Relaxed surfaces of ReCuAgCl6 (R3)

Miller indices refer to the conventional cell with roughly a = 6.4 Å, c = 17.2 Å. A slab's termination, or an adsorbate's site, needn't be the most stable one. Unless it was free, the lattice is the bulk crystal's, which may come from another functional.

A (0001) slab (4 Ag, 24 Cl, 4 Cu and 4 Re atoms), relaxed in r2SCAN+rVV10 with the first 16 atoms held:
36
Lattice="6.3735 0 0 0.0325 10.9842 0 0 0 22.9341" pbc="T T F"
Ag 6.371 3.674 9.445
Ag 3.201 9.166 9.445
Cl 4.489 0.251 10.026
Cl 1.155 1.506 10.024
Cl 3.919 3.738 10.035
Cl 1.319 5.743 10.026
Cl 4.358 6.998 10.024
Cl 0.749 9.23 10.035
Cl 5.35 2.006 12.906
Cl 1.96 3.59 12.901
Cl 5.476 5.382 12.899
Cl 2.18 7.498 12.906
Cl 5.163 9.082 12.901
Cl 2.306 10.874 12.899
Cu 3.213 5.477 12.997
Cu 0.043 10.969 12.997
Cl 5.446 1.714 7.259
Cl 2.187 3.822 7.266
Cl 5.157 5.443 7.26
Cl 2.275 7.206 7.259
Cl 5.39 9.314 7.266
Cl 1.987 10.935 7.26
Cu 3.204 1.815 7.602
Cu 0.034 7.308 7.602
Re 3.203 5.49 8.648
Re 0.032 10.982 8.648
Re 6.383 3.658 14.327
Re 3.212 9.15 14.327
Ag 3.181 1.841 14.882
Ag 6.384 7.333 14.882
Cl 0.752 1.916 15.685
Cl 4.495 3.887 15.677
Cl 1.146 5.182 15.676
Cl 3.955 7.408 15.685
Cl 1.324 9.379 15.677
Cl 4.349 10.675 15.676

A (0001) slab (4 Ag, 24 Cl, 4 Cu and 4 Re atoms), relaxed in r2SCAN+rVV10 with the first 18 atoms held:
36
Lattice="6.3735 0 0 0.0325 10.9842 0 0 0 22.9341" pbc="T T F"
Cl 5.446 1.714 6.009
Cl 2.187 3.822 6.016
Cl 5.157 5.443 6.01
Cl 2.275 7.206 6.009
Cl 5.39 9.314 6.016
Cl 1.987 10.935 6.01
Cu 3.204 1.815 6.352
Cu 0.034 7.308 6.352
Re 3.203 5.49 7.398
Re 0.032 10.982 7.398
Ag 6.371 3.674 8.195
Ag 3.201 9.166 8.195
Cl 4.489 0.251 8.776
Cl 1.155 1.506 8.774
Cl 3.919 3.738 8.785
Cl 1.319 5.743 8.776
Cl 4.358 6.998 8.774
Cl 0.749 9.23 8.785
Cl 5.379 2.006 11.685
Cl 1.943 3.615 11.674
Cl 5.461 5.353 11.676
Cl 2.209 7.498 11.685
Cl 5.146 9.107 11.674
Cl 2.29 10.845 11.676
Cu 3.212 5.476 11.852
Cu 0.042 10.968 11.852
Re 0.012 3.657 13.119
Re 3.215 9.149 13.119
Ag 3.185 1.843 13.601
Ag 6.389 7.335 13.601
Cl 0.772 1.918 14.474
Cl 4.497 3.871 14.472
Cl 1.141 5.193 14.462
Cl 3.975 7.41 14.474
Cl 1.327 9.363 14.472
Cl 4.344 10.686 14.462

A (0001) slab (4 Ag, 24 Cl, 4 Cu and 4 Re atoms), relaxed in r2SCAN+rVV10 with the first 18 atoms held:
36
Lattice="6.3735 0 0 0.0325 10.9842 0 0 0 22.9341" pbc="T T F"
Cl 0.752 1.916 5.999
Cl 4.495 3.887 6.007
Cl 1.146 5.182 6.008
Cl 3.955 7.408 5.999
Cl 1.324 9.379 6.007
Cl 4.349 10.675 6.008
Ag 3.181 1.841 6.802
Ag 6.384 7.333 6.802
Re 6.383 3.658 7.357
Re 3.212 9.15 7.357
Cu 3.213 5.477 8.687
Cu 0.043 10.969 8.687
Cl 5.35 2.006 8.779
Cl 1.96 3.59 8.783
Cl 5.476 5.382 8.785
Cl 2.18 7.498 8.779
Cl 5.163 9.082 8.783
Cl 2.306 10.874 8.785
Ag 6.374 3.677 11.616
Ag 3.203 9.169 11.616
Cl 4.495 0.281 11.693
Cl 1.178 1.49 11.693
Cl 3.894 3.727 11.685
Cl 1.325 5.773 11.693
Cl 4.381 6.982 11.693
Cl 0.724 9.219 11.685
Re 0.002 -0.001 13.099
Re 3.205 5.491 13.099
Cu 3.208 1.816 14.121
Cu 0.038 7.308 14.121
Cl 5.452 1.722 14.445
Cl 2.186 3.823 14.441
Cl 5.166 5.438 14.438
Cl 2.282 7.214 14.445
Cl 5.389 9.315 14.441
Cl 1.995 10.93 14.438

A (0001) slab with CO added as an adsorbate (4 Ag, 1 C, 24 Cl, 4 Cu, 1 O and 4 Re atoms), relaxed in r2SCAN+rVV10 with the first 18 atoms held:
38
Lattice="6.3735 0 0 0.0325 10.9842 0 0 0 22.9341" pbc="T T F"
Cl 0.752 1.916 5.999
Cl 4.495 3.887 6.007
Cl 1.146 5.182 6.008
Cl 3.955 7.408 5.999
Cl 1.324 9.379 6.007
Cl 4.349 10.675 6.008
Ag 3.181 1.841 6.802
Ag 6.384 7.333 6.802
Re 6.383 3.658 7.357
Re 3.212 9.15 7.357
Cu 3.213 5.477 8.687
Cu 0.043 10.969 8.687
Cl 5.35 2.006 8.779
Cl 1.96 3.59 8.783
Cl 5.476 5.382 8.785
Cl 2.18 7.498 8.779
Cl 5.163 9.082 8.783
Cl 2.306 10.874 8.785
Ag 6.352 3.671 11.374
Cl 4.521 0.244 11.666
Cl 1.191 1.514 11.698
Cl 3.883 3.723 11.696
Cl 1.288 5.766 11.732
Cl 4.329 6.992 11.706
Cl 0.777 9.244 11.689
Ag 3.225 9.183 12.365
Re 0.008 0.028 13.058
Re 3.194 5.466 13.097
Cu 6.387 7.288 14.108
Cl 5.479 1.763 14.41
Cl 2.136 3.813 14.439
Cl 5.406 9.33 14.446
Cl 2.007 10.916 14.446
Cl 5.14 5.428 14.455
Cl 2.261 7.189 14.482
Cu 3.224 1.85 15.12
C 3.253 1.796 16.947
O 3.275 1.764 18.079

A (0001) slab with CO added as an adsorbate (4 Ag, 1 C, 24 Cl, 4 Cu, 1 O and 4 Re atoms), relaxed in r2SCAN+rVV10 with the first 18 atoms held:
38
Lattice="6.3735 0 0 0.0325 10.9842 0 0 0 22.9341" pbc="T T F"
Cl 5.446 1.714 6.009
Cl 2.187 3.822 6.016
Cl 5.157 5.443 6.01
Cl 2.275 7.206 6.009
Cl 5.39 9.314 6.016
Cl 1.987 10.935 6.01
Cu 3.204 1.815 6.352
Cu 0.034 7.308 6.352
Re 3.203 5.49 7.398
Re 0.032 10.982 7.398
Ag 6.371 3.674 8.195
Ag 3.201 9.166 8.195
Cl 4.489 0.251 8.776
Cl 1.155 1.506 8.774
Cl 3.919 3.738 8.785
Cl 1.319 5.743 8.776
Cl 4.358 6.998 8.774
Cl 0.749 9.23 8.785
Cl 5.502 2.064 11.377
Ag 2.945 2.152 11.624
Cl 2.202 10.774 11.714
Cl 1.529 4.236 11.921
Cl 2.441 7.598 11.894
Cl 5.283 9.48 11.905
Cl 4.846 5.318 11.959
Re 5.928 3.547 13.156
Ag 0.158 7.121 13.175
Cu 2.834 5.728 13.258
Re 3.328 9.391 13.266
Cu 6.143 10.801 13.723
Cl 0.718 1.826 14.244
Cl 3.938 3.025 14.167
Cl 1.35 9.264 14.582
Cl 4.033 0.066 14.682
Cl 4.47 7.942 14.7
Cl 6.341 5.023 14.916
C 2.829 5.62 15.078
O 2.889 5.532 16.205

A (0001) slab with CO added as an adsorbate (4 Ag, 1 C, 24 Cl, 4 Cu, 1 O and 4 Re atoms), relaxed in r2SCAN+rVV10 with the first 18 atoms held:
38
Lattice="6.3735 0 0 0.0325 10.9842 0 0 0 22.9341" pbc="T T F"
Cl 5.446 1.714 6.009
Cl 2.187 3.822 6.016
Cl 5.157 5.443 6.01
Cl 2.275 7.206 6.009
Cl 5.39 9.314 6.016
Cl 1.987 10.935 6.01
Cu 3.204 1.815 6.352
Cu 0.034 7.308 6.352
Re 3.203 5.49 7.398
Re 0.032 10.982 7.398
Ag 6.371 3.674 8.195
Ag 3.201 9.166 8.195
Cl 4.489 0.251 8.776
Cl 1.155 1.506 8.774
Cl 3.919 3.738 8.785
Cl 1.319 5.743 8.776
Cl 4.358 6.998 8.774
Cl 0.749 9.23 8.785
Cl 2.189 7.501 11.633
Cl 5.409 2.01 11.719
Cl 1.954 3.645 11.678
Cl 5.466 5.377 11.679
Cl 5.149 9.09 11.687
Cl 2.292 10.847 11.666
Cu 3.232 5.512 11.789
Cu 0.032 10.941 11.877
Re 3.207 9.106 13.046
Re 0.015 3.718 13.102
Ag 3.235 1.828 13.567
Cl 1.157 5.314 14.388
Cl 3.96 7.331 14.382
Cl 1.249 9.328 14.355
Cl 0.835 2.006 14.487
Cl 4.521 3.885 14.5
Cl 4.291 10.624 14.484
Ag 6.348 7.355 15.352
C 6.119 7.475 17.419
O 5.871 7.59 18.513

A (0001) slab with CO added as an adsorbate (4 Ag, 1 C, 24 Cl, 4 Cu, 1 O and 4 Re atoms, net moment 2 μB), relaxed in r2SCAN+rVV10 with the first 18 atoms held:
38
Lattice="6.3735 0 0 0.0325 10.9842 0 0 0 22.9341" pbc="T T F"
Cl 0.752 1.916 5.999
Cl 4.495 3.887 6.007
Cl 1.146 5.182 6.008
Cl 3.955 7.408 5.999
Cl 1.324 9.379 6.007
Cl 4.349 10.675 6.008
Ag 3.181 1.841 6.802
Ag 6.384 7.333 6.802
Re 6.383 3.658 7.357
Re 3.212 9.15 7.357
Cu 3.213 5.477 8.687
Cu 0.043 10.969 8.687
Cl 5.35 2.006 8.779
Cl 1.96 3.59 8.783
Cl 5.476 5.382 8.785
Cl 2.18 7.498 8.779
Cl 5.163 9.082 8.783
Cl 2.306 10.874 8.785
Cl 1.093 1.381 11.545
Ag 0.169 3.71 11.546
Cl 4.394 0.289 11.688
Cl 1.587 5.733 11.682
Cl 0.635 9.186 11.655
Cl 4.473 7.004 11.849
Cl 4.108 3.735 11.917
Ag 3.159 9.143 11.924
Re 6.3 0.021 13.077
Cu 0.082 7.402 13.221
Re 3.308 5.482 13.376
Cu 3.235 1.728 13.864
Cl 1.922 3.556 14.052
Cl 2.218 7.493 14.185
Cl 5.581 5.53 14.285
Cl 5.335 9.374 14.436
Cl 1.94 10.92 14.367
Cl 5.43 1.714 14.453
C 3.233 5.292 15.289
O 3.189 5.223 16.429

A (0001) slab with CO added as an adsorbate (4 Ag, 1 C, 24 Cl, 4 Cu, 1 O and 4 Re atoms, net moment 2 μB), relaxed in r2SCAN+rVV10 with the first 18 atoms held:
38
Lattice="6.3735 0 0 0.0325 10.9842 0 0 0 22.9341" pbc="T T F"
Cl 5.446 1.714 6.009
Cl 2.187 3.822 6.016
Cl 5.157 5.443 6.01
Cl 2.275 7.206 6.009
Cl 5.39 9.314 6.016
Cl 1.987 10.935 6.01
Cu 3.204 1.815 6.352
Cu 0.034 7.308 6.352
Re 3.203 5.49 7.398
Re 0.032 10.982 7.398
Ag 6.371 3.674 8.195
Ag 3.201 9.166 8.195
Cl 4.489 0.251 8.776
Cl 1.155 1.506 8.774
Cl 3.919 3.738 8.785
Cl 1.319 5.743 8.776
Cl 4.358 6.998 8.774
Cl 0.749 9.23 8.785
Cl 5.412 2.044 11.571
Cl 1.894 3.695 11.609
Cl 5.316 5.218 11.607
Ag 0.194 7.356 11.613
Cl 4.935 9.261 11.637
Cl 2.664 7.33 11.858
Cl 2.123 10.713 11.886
Cu 6.283 0.044 12.147
Re 0.031 3.68 13.021
Ag 3.155 1.879 13.139
Re 3.183 9.16 13.437
Cu 3.201 5.663 13.831
Cl 1.002 8.53 14.129
Cl 4.744 10.843 14.193
Cl 0.852 1.985 14.44
Cl 4.462 3.815 14.437
Cl 1.041 5.278 14.397
Cl 4.335 7.456 14.63
C 2.656 9.948 15.13
O 2.379 10.383 16.151

A (0001) slab (4 Ag, 24 Cl, 4 Cu and 4 Re atoms), relaxed in HSE06+D4 with the first 18 atoms held:
36
Lattice="6.3735 0 0 0.0325 10.9842 0 0 0 22.9341" pbc="T T F"
Cl 0.752 1.916 5.999
Cl 4.495 3.887 6.007
Cl 1.146 5.182 6.008
Cl 3.955 7.408 5.999
Cl 1.324 9.379 6.007
Cl 4.349 10.675 6.008
Ag 3.181 1.841 6.802
Ag 6.384 7.333 6.802
Re 6.383 3.658 7.357
Re 3.212 9.15 7.357
Cu 3.213 5.477 8.687
Cu 0.043 10.969 8.687
Cl 5.35 2.006 8.779
Cl 1.96 3.59 8.783
Cl 5.476 5.382 8.785
Cl 2.18 7.498 8.779
Cl 5.163 9.082 8.783
Cl 2.306 10.874 8.785
Cl 4.502 0.284 11.746
Cl 1.174 1.478 11.748
Cl 3.885 3.735 11.743
Ag 6.373 3.675 11.728
Cl 1.331 5.776 11.746
Cl 4.377 6.971 11.748
Cl 0.714 9.227 11.743
Ag 3.202 9.167 11.728
Re 6.37 0 13.148
Re 3.199 5.492 13.148
Cu 3.196 1.819 14.202
Cu 0.026 7.311 14.202
Cl 5.477 1.716 14.502
Cl 2.161 3.859 14.498
Cl 5.136 5.409 14.498
Cl 2.307 7.208 14.502
Cl 5.364 9.351 14.498
Cl 1.965 10.902 14.498

A (0001) slab with CO added as an adsorbate (4 Ag, 1 C, 24 Cl, 4 Cu, 1 O and 4 Re atoms), relaxed in HSE06+D4 with the first 18 atoms held:
38
Lattice="6.3735 0 0 0.0325 10.9842 0 0 0 22.9341" pbc="T T F"
Cl 0.752 1.916 5.999
Cl 4.495 3.887 6.007
Cl 1.146 5.182 6.008
Cl 3.955 7.408 5.999
Cl 1.324 9.379 6.007
Cl 4.349 10.675 6.008
Ag 3.181 1.841 6.802
Ag 6.384 7.333 6.802
Re 6.383 3.658 7.357
Re 3.212 9.15 7.357
Cu 3.213 5.477 8.687
Cu 0.043 10.969 8.687
Cl 5.35 2.006 8.779
Cl 1.96 3.59 8.783
Cl 5.476 5.382 8.785
Cl 2.18 7.498 8.779
Cl 5.163 9.082 8.783
Cl 2.306 10.874 8.785
Ag 6.364 3.664 11.648
Cl 4.505 0.297 11.742
Cl 1.183 1.478 11.733
Cl 3.88 3.736 11.744
Cl 1.318 5.772 11.736
Cl 0.706 9.227 11.731
Cl 4.363 6.975 11.754
Ag 3.201 9.184 11.777
Re 6.372 0.015 13.119
Re 3.185 5.482 13.134
Cu 6.374 7.319 14.171
Cl 5.515 1.751 14.476
Cl 2.111 3.853 14.466
Cl 5.111 5.413 14.505
Cl 2.28 7.203 14.489
Cl 5.357 9.369 14.488
Cl 1.989 10.863 14.453
Cu 3.192 1.82 15.09
C 3.211 1.798 16.965
O 3.222 1.777 18.088
